Relaxed surfaces of SiTe2 (Fdd2)

Miller indices refer to the conventional cell with roughly a = 13.0 Å, b = 25.1 Å, c = 7.6 Å. A slab's termination, or an adsorbate's site, needn't be the most stable one. Unless it was free, the lattice is the bulk crystal's, which may come from another functional.

A (111) slab (12 Si and 24 Te atoms), relaxed in r2SCAN+rVV10 with the first 11 atoms held:
36
Lattice="7.6167 0 0 -1.9275 13.0485 0 0 0 26.8831" pbc="T T F"
Te 5.758 7.97 10.365
Te 5.191 3.901 11.161
Si 0.052 4.421 11.212
Te 1.442 2.374 11.753
Si 6.217 7.592 12.823
Te 0.272 5.766 13.347
Te 3.877 7.009 13.536
Te -0.534 9.722 13.842
Te 3.354 0.265 14.373
Te 7.162 0.386 14.405
Te 5.202 3.775 15.705
Te 0.626 8.908 7.3
Te 2.651 10.722 7.579
Te 3.33 1.905 7.983
Te 7.138 1.962 7.972
Te 1.281 5.521 9.29
Si 1.414 1.274 9.492
Si 5.239 1.892 9.625
Si 0.557 7.895 9.633
Si 1.795 11.328 9.854
Te -0.649 11.871 10.074
Te 3.396 12.858 11.067
Te 2.031 9.203 11.221
Si 4.268 6.08 15.835
Si 3.337 12.674 15.895
Si 5.73 9.74 16.022
Si 1.469 0.301 16.056
Te 3.242 10.159 16.122
Te 2.117 6.365 17.006
Te 6.036 7.427 17.144
Te 1.46 2.442 17.403
Te -0.6 11.305 17.556
Si 3.96 2.831 17.678
Te 5.147 0.643 18.197
Si 3.821 6.781 18.989
Te 4.43 4.353 19.633

A (010) slab (6 Si and 12 Te atoms), relaxed in r2SCAN+rVV10 with the first 5 atoms held:
18
Lattice="7.6167 0 0 -3.7617 6.6229 0 0 0 26.3655" pbc="T T F"
Te 3.322 4.363 11.598
Te -0.544 3.403 12.925
Si 1.933 3.32 13.441
Te 3.228 1.207 13.956
Te 2.153 5.044 15.284
Si -2.21 5.453 7.686
Te 3.396 3.921 7.753
Te -0.236 4.413 8.873
Si 3.378 2.54 9.862
Te 1.423 0.909 10.13
Te 5.243 0.882 10.16
Si -0.51 2.543 10.532
Si 2.382 0.583 16.267
Te -1.95 4.739 16.26
Si 0.427 4.094 16.839
Te 0.162 1.588 16.934
Te 4.221 1.053 17.972
Te 0.886 5.186 19.058

A (010) slab (6 Si and 12 Te atoms), relaxed in r2SCAN+rVV10:
18
Lattice="7.6167 0 0 -3.7617 6.6229 0 0 0 26.7557" pbc="T T F"
Te 4.61 2.169 7.304
Si -0.641 1.688 7.971
Te 3.603 4.423 8.584
Te -0.382 3.468 9.678
Si 2.091 3.26 10.251
Te 3.169 1.013 10.653
Te 2.242 4.896 12.177
Si 2.361 0.657 13.018
Te -1.849 4.817 13.326
Te 0.032 1.506 13.429
Si 0.48 3.969 13.737
Te 4.123 1.584 14.579
Te 1.288 4.325 16.103
Si 0.21 6.572 16.504
Te 1.499 0.156 17.078
Te 5.484 1.111 18.172
Si -2.522 5 18.784
Te 2.729 5.481 19.452

A (111) slab (18 Si and 36 Te atoms), relaxed in r2SCAN+rVV10 with the first 24 atoms held:
54
Lattice="7.6167 0 0 -1.9275 13.0485 0 0 0 33.2892" pbc="T T F"
Si 6.217 7.592 12.823
Te 0.272 5.766 13.347
Te 3.877 7.009 13.536
Te -0.534 9.722 13.842
Te 3.354 0.265 14.373
Te 7.162 0.386 14.405
Te 5.202 3.775 15.705
Si 4.336 6.132 15.864
Si 3.352 12.653 15.875
Si 1.471 0.224 16.038
Si 5.788 9.685 16.017
Te 3.311 10.163 16.227
Te 1.997 6.29 16.771
Te 6.008 7.465 17.216
Te -0.439 11.203 17.493
Te 1.43 2.22 17.567
Si 3.907 2.74 17.618
Te 5.296 0.693 18.159
Si 2.455 5.911 19.229
Te 4.127 4.086 19.753
Te 0.116 5.328 19.942
Te 3.321 8.041 20.248
Te 5.282 11.632 20.779
Te 1.473 11.754 20.811
Te 0.659 8.947 7.304
Te 2.705 10.736 7.563
Te 7.237 1.953 7.935
Te 3.403 1.906 7.953
Te 1.374 5.56 9.304
Si 1.499 1.301 9.489
Si 5.329 1.882 9.572
Si 0.627 7.928 9.635
Si 1.871 11.351 9.845
Te -0.569 11.904 10.091
Te 5.827 8.032 10.348
Te 5.257 3.904 11.072
Te 3.474 12.88 11.053
Si 0.108 4.457 11.194
Te 2.111 9.232 11.215
Te 1.515 2.43 11.742
Te 1.406 1.991 21.847
Si 0.549 4.312 22.184
Si -0.415 10.942 22.276
Si 1.993 8.018 22.424
Te -0.498 8.424 22.471
Si 3.398 11.654 22.466
Te 6.04 4.606 23.406
Te 2.327 5.678 23.492
Te 5.381 0.742 23.812
Si 0.291 1.107 23.943
Te 3.254 9.599 23.961
Te -0.494 11.976 24.563
Si 0.172 5.048 25.337
Te 0.896 2.616 25.868

A (110) slab (24 Si and 48 Te atoms), relaxed in r2SCAN+rVV10 with the first 26 atoms held:
72
Lattice="7.6631 0 0 0 14.2348 0 0 0 37.8816" pbc="T T F"
Te 5.226 11.018 15.231
Te 1.61 12.288 15.77
Si 7.594 10.398 15.864
Si 0.01 0 16.022
Si 1.926 7.117 16.022
Si 7.594 3.837 16.181
Te 1.61 1.947 16.275
Te 5.226 3.217 16.814
Te 3.526 8.439 17.475
Te 0.751 5.651 17.719
Te 7.141 9.608 18.207
Te 6.498 13.683 18.196
Si 5.679 1.747 18.803
Si 1.847 9.443 19.078
Te 3.31 1.583 19.675
Te 2.667 11.743 19.686
Te 4.583 5.54 20.163
Te 7.358 2.752 20.407
Te 1.394 7.974 21.067
Te 5.442 9.244 21.607
Si 3.763 7.353 21.7
Si 5.758 4.073 21.859
Si 3.842 11.191 21.859
Si 3.763 0.793 22.018
Te 5.442 13.138 22.111
Te 1.394 0.172 22.651
Te 3.389 6.696 7.648
Si 5.939 6.171 8.169
Te 2.639 3.114 8.314
Te 4.971 11.934 8.334
Te 6.999 8.504 8.689
Te 2.031 0.459 8.94
Si 4.204 13.776 9.87
Si 5.652 10.17 10.022
Te 5.91 1.411 10.096
Si 3.344 6.971 10.103
Si 4.055 3.116 10.38
Te 5.262 5.377 10.741
Te 1.149 6.237 11.071
Te 3.653 9.178 11.25
Te 7.337 11.236 11.618
Te 3.467 12.832 12.124
Te 2.916 2.529 12.544
Si 1.9 4.795 13.005
Si 5.741 12.429 13.19
Te 6.58 0.499 13.807
Te 7.185 4.563 13.834
Te 0.724 8.566 14.331
Te 3.558 5.853 14.577
Te 7.39 5.337 23.305
Te 4.555 2.624 23.551
Te 3.353 6.628 24.047
Te 2.749 10.692 24.075
Si 1.91 12.996 24.692
Si 5.731 6.396 24.876
Te 6.748 8.662 25.337
Te 7.298 12.593 25.758
Te 3.505 14.19 26.264
Te 7.485 2.013 26.632
Te 4.98 4.954 26.81
Te 1.431 5.813 27.14
Si 0.223 8.075 27.502
Si 7.175 4.22 27.778
Te 2.079 9.78 27.785
Si 1.82 1.02 27.86
Si 0.372 11.65 28.012
Te 5.862 10.731 28.942
Te 3.167 2.687 29.193
Te 1.14 13.491 29.547
Te 6.471 8.077 29.568
Si 2.108 5.019 29.712
Te 7.22 4.495 30.233
